Relaxed surfaces of AgPtO3 (R-3)

Miller indices refer to the conventional cell with roughly a = 5.3 Å, c = 15.8 Å. A slab's termination, or an adsorbate's site, needn't be the most stable one. Unless it was free, the lattice is the bulk crystal's, which may come from another functional.

A (0001) slab (4 Ag, 12 O and 4 Pt atoms), relaxed in r2SCAN:
20
Lattice="5.2942 0 0 -2.6471 4.5849 0 0 0 23.8702" pbc="T T F"
Ag 0 0 7.584
O 2.05 0.014 8.208
O 4.257 1.768 8.208
O 1.634 2.803 8.208
Pt 2.647 1.528 9.343
Pt 0 3.057 9.294
O 0.957 1.713 10.413
O -1.643 2.9 10.413
O 0.685 4.558 10.413
Ag 0 0 11.467
Ag 0 3.057 12.403
O 1.643 0.157 13.457
O 4.337 1.344 13.457
O 1.962 3.084 13.457
Pt 2.647 1.528 14.527
Pt 0 0 14.576
O 3.66 0.254 15.662
O 1.037 1.288 15.662
O 3.244 3.043 15.662
Ag 0 3.057 16.286

A (0001) slab with O added as an adsorbate (12 Ag, 37 O and 12 Pt atoms), relaxed in r2SCAN with the first 30 atoms held:
61
Lattice="0 9.1697 0 -7.9412 4.5849 0 0 0 23.8702" pbc="T T F"
Ag 0 0 6.334
Ag -2.647 4.585 6.334
Ag -5.294 9.17 6.334
O -1.037 1.768 6.958
O -3.66 2.803 6.958
O -5.891 4.599 6.958
O -0.597 4.599 6.958
O -3.684 6.353 6.958
O -6.307 7.387 6.958
O -1.013 7.387 6.958
O -3.244 9.184 6.958
O -6.331 10.938 6.958
Pt -5.294 3.057 8.044
Pt 0 3.057 8.044
Pt -2.647 7.641 8.044
Pt -2.647 1.528 8.093
Pt -5.294 6.113 8.093
Pt 0 6.113 8.093
O -1.643 2.9 9.163
O -4.609 4.558 9.163
O -6.984 6.297 9.163
O -1.69 6.297 9.163
O -4.29 7.485 9.163
O -7.256 9.142 9.163
O -1.962 9.142 9.163
O -4.337 10.882 9.163
O -6.937 12.069 9.163
Ag 0 0 10.217
Ag -2.647 4.585 10.217
Ag -5.294 9.17 10.217
Ag -2.803 7.684 11.143
Ag -5.439 12.24 11.149
Ag -0.068 2.976 11.155
O -1.154 4.73 12.114
O -3.477 3.114 12.18
O -3.761 5.988 12.228
O -0.838 7.71 12.177
O -3.823 9.386 12.233
O -6.411 10.511 12.16
O -1.11 1.347 12.281
O -6.424 4.737 12.347
O -6.102 7.668 12.281
Pt -0.162 6.11 13.218
Pt -2.768 4.609 13.293
Pt -5.462 9.221 13.339
Pt -2.815 10.751 13.289
Pt -5.383 6.141 13.369
Pt -0.188 9.137 13.39
O -2.148 3.087 14.383
O -1.743 5.886 14.375
O -7.133 9.409 14.371
O -1.851 9.433 14.436
O -4.534 10.695 14.357
O -7.574 12.125 14.449
O -4.292 4.893 14.487
O -4.828 7.708 14.467
O -7.006 5.763 14.662
Ag -5.562 3.283 14.96
Ag -2.783 7.622 15.094
Ag -0.178 3.128 15.194
O -6.577 5.021 15.747

A (0001) slab with O added as an adsorbate (12 Ag, 37 O and 12 Pt atoms), relaxed in r2SCAN with the first 30 atoms held:
61
Lattice="0 9.1697 0 -7.9412 4.5849 0 0 0 23.8702" pbc="T T F"
Ag 0 0 6.334
Ag -2.647 4.585 6.334
Ag -5.294 9.17 6.334
O -1.037 1.768 6.958
O -3.66 2.803 6.958
O -5.891 4.599 6.958
O -0.597 4.599 6.958
O -3.684 6.353 6.958
O -6.307 7.387 6.958
O -1.013 7.387 6.958
O -3.244 9.184 6.958
O -6.331 10.938 6.958
Pt -5.294 3.057 8.044
Pt 0 3.057 8.044
Pt -2.647 7.641 8.044
Pt -2.647 1.528 8.093
Pt -5.294 6.113 8.093
Pt 0 6.113 8.093
O -1.643 2.9 9.163
O -4.609 4.558 9.163
O -6.984 6.297 9.163
O -1.69 6.297 9.163
O -4.29 7.485 9.163
O -7.256 9.142 9.163
O -1.962 9.142 9.163
O -4.337 10.882 9.163
O -6.937 12.069 9.163
Ag 0 0 10.217
Ag -2.647 4.585 10.217
Ag -5.294 9.17 10.217
Ag -7.859 7.586 11.147
Ag -5.328 3.156 11.188
Ag -2.627 7.663 11.165
O -0.988 4.752 12.071
O -0.548 7.737 12.112
O -6.22 10.5 12.147
O -3.296 3.097 12.179
O -3.642 5.905 12.161
O -3.64 9.38 12.183
O -0.888 1.328 12.295
O -5.945 7.633 12.32
O -6.231 4.746 12.505
Pt -7.92 10.7 13.185
Pt -2.635 1.547 13.26
Pt -2.601 4.607 13.268
Pt -5.254 9.212 13.317
Pt -5.156 6.155 13.438
Pt -0.03 9.103 13.454
O -1.58 5.913 14.314
O -6.982 9.4 14.348
O -1.948 3.101 14.363
O -4.47 7.758 14.396
O -1.783 9.307 14.357
O -4.271 10.569 14.36
O -4.101 4.874 14.521
O -7.377 12.105 14.473
Ag -7.893 7.618 14.768
Ag -5.306 3.159 14.946
O -7.5 5.549 15.106
O -6.288 6.274 15.091
Ag -2.544 7.546 15.322

A (0001) slab with O2H added as an adsorbate (12 Ag, 1 H, 38 O and 12 Pt atoms), relaxed in r2SCAN with the first 30 atoms held:
63
Lattice="0 9.1697 0 -7.9412 4.5849 0 0 0 23.8702" pbc="T T F"
Ag 0 0 6.334
Ag -2.647 4.585 6.334
Ag -5.294 9.17 6.334
O -1.037 1.768 6.958
O -3.66 2.803 6.958
O -5.891 4.599 6.958
O -0.597 4.599 6.958
O -3.684 6.353 6.958
O -6.307 7.387 6.958
O -1.013 7.387 6.958
O -3.244 9.184 6.958
O -6.331 10.938 6.958
Pt -5.294 3.057 8.044
Pt 0 3.057 8.044
Pt -2.647 7.641 8.044
Pt -2.647 1.528 8.093
Pt -5.294 6.113 8.093
Pt 0 6.113 8.093
O -1.643 2.9 9.163
O -4.609 4.558 9.163
O -6.984 6.297 9.163
O -1.69 6.297 9.163
O -4.29 7.485 9.163
O -7.256 9.142 9.163
O -1.962 9.142 9.163
O -4.337 10.882 9.163
O -6.937 12.069 9.163
Ag 0 0 10.217
Ag -2.647 4.585 10.217
Ag -5.294 9.17 10.217
Ag -7.864 7.551 11.154
Ag -2.566 7.564 11.162
Ag -5.231 12.137 11.161
O -0.889 1.213 12.22
O -3.259 2.959 12.197
O -6.252 4.627 12.213
O -0.948 4.63 12.181
O -3.541 5.803 12.196
O -5.901 7.545 12.191
O -0.613 7.548 12.235
O -3.593 9.223 12.21
O -6.189 10.392 12.209
Pt -2.579 4.458 13.314
Pt -5.237 5.996 13.27
Pt -5.231 9.043 13.321
Pt -7.884 10.569 13.275
Pt -2.585 10.586 13.276
Pt -7.875 13.634 13.352
O -1.931 2.941 14.389
O -4.214 4.717 14.4
O -1.543 5.731 14.411
O -6.832 5.786 14.41
O -4.633 7.503 14.405
O -6.93 9.182 14.364
O -1.607 9.274 14.424
O -4.206 10.347 14.418
O -7.271 12.072 14.428
Ag -2.604 7.46 15.063
Ag -5.227 12.118 15.073
Ag -7.844 7.573 15.264
H -1.958 9.998 16.007
O -1.829 1.473 16.75
O -0.488 1.677 16.675

A (0001) slab (12 Ag, 36 O and 12 Pt atoms), relaxed in r2SCAN with the first 30 atoms held:
60
Lattice="0 9.1697 0 -7.9412 4.5849 0 0 0 23.8702" pbc="T T F"
Ag 0 0 6.334
Ag -2.647 4.585 6.334
Ag -5.294 9.17 6.334
O -1.037 1.768 6.958
O -3.66 2.803 6.958
O -5.891 4.599 6.958
O -0.597 4.599 6.958
O -3.684 6.353 6.958
O -6.307 7.387 6.958
O -1.013 7.387 6.958
O -3.244 9.184 6.958
O -6.331 10.938 6.958
Pt -5.294 3.057 8.044
Pt 0 3.057 8.044
Pt -2.647 7.641 8.044
Pt -2.647 1.528 8.093
Pt -5.294 6.113 8.093
Pt 0 6.113 8.093
O -1.643 2.9 9.163
O -4.609 4.558 9.163
O -6.984 6.297 9.163
O -1.69 6.297 9.163
O -4.29 7.485 9.163
O -7.256 9.142 9.163
O -1.962 9.142 9.163
O -4.337 10.882 9.163
O -6.937 12.069 9.163
Ag 0 0 10.217
Ag -2.647 4.585 10.217
Ag -5.294 9.17 10.217
Ag -5.3 3.081 11.153
Ag -0.006 3.081 11.153
Ag -2.653 7.665 11.153
O -0.959 1.373 12.208
O -3.334 3.114 12.207
O -6.3 4.771 12.209
O -1.005 4.771 12.209
O -3.606 5.957 12.208
O -5.982 7.699 12.208
O -0.687 7.699 12.207
O -3.653 9.356 12.209
O -6.253 10.543 12.208
Pt -0.001 0.03 13.328
Pt -2.648 1.558 13.278
Pt -2.648 4.615 13.328
Pt -5.295 6.143 13.278
Pt -0.001 6.143 13.278
Pt -5.295 9.2 13.328
O -2.052 3.072 14.414
O -4.283 4.869 14.414
O -6.905 5.903 14.414
O -1.611 5.903 14.414
O -4.699 7.657 14.414
O -6.929 9.454 14.415
O -1.636 9.453 14.414
O -4.258 10.488 14.414
O -7.345 12.242 14.414
Ag -5.296 3.086 15.041
Ag -0.001 3.087 15.039
Ag -2.649 7.671 15.04
